Relaxed structures: CH on PtTeSe

In the stack, the two sheets are strained by up to about 3% to share a cell.

The stack (C14H14Pt3Se3Te3), relaxed in r2SCAN+rVV10:
37
Lattice="6.6602 0 0 3.3301 5.7679 0 0 0 22.1381" pbc="T T F"
Te 4.44 0 7.006
Te 1.11 1.922 7.005
Te 4.44 3.845 7.006
Pt 0 0 8.417
Pt 3.33 1.923 8.416
Pt 6.66 3.845 8.416
Se 5.549 1.924 9.722
Se 2.22 3.846 9.722
Se 5.551 5.767 9.721
H 1.736 0.445 12.468
H 6.019 1.268 12.467
H 3.64 2.093 12.463
H 7.921 2.916 12.465
H 5.543 3.741 12.463
H 3.165 4.565 12.465
H 7.446 5.389 12.463
C 1.737 0.445 13.574
C 6.019 1.268 13.574
C 3.64 2.093 13.571
C 7.921 2.916 13.572
C 5.543 3.741 13.571
C 3.165 4.565 13.573
C 7.446 5.389 13.571
C 0.31 0.17 14.034
C 4.592 0.994 14.032
C 2.213 1.818 14.033
C 6.494 2.642 14.033
C 4.116 3.466 14.032
C 8.397 4.29 14.032
C 6.019 5.114 14.032
H 0.31 0.17 15.141
H 4.591 0.994 15.14
H 2.213 1.818 15.14
H 6.494 2.642 15.14
H 4.116 3.466 15.14
H 8.397 4.29 15.139
H 6.019 5.114 15.14
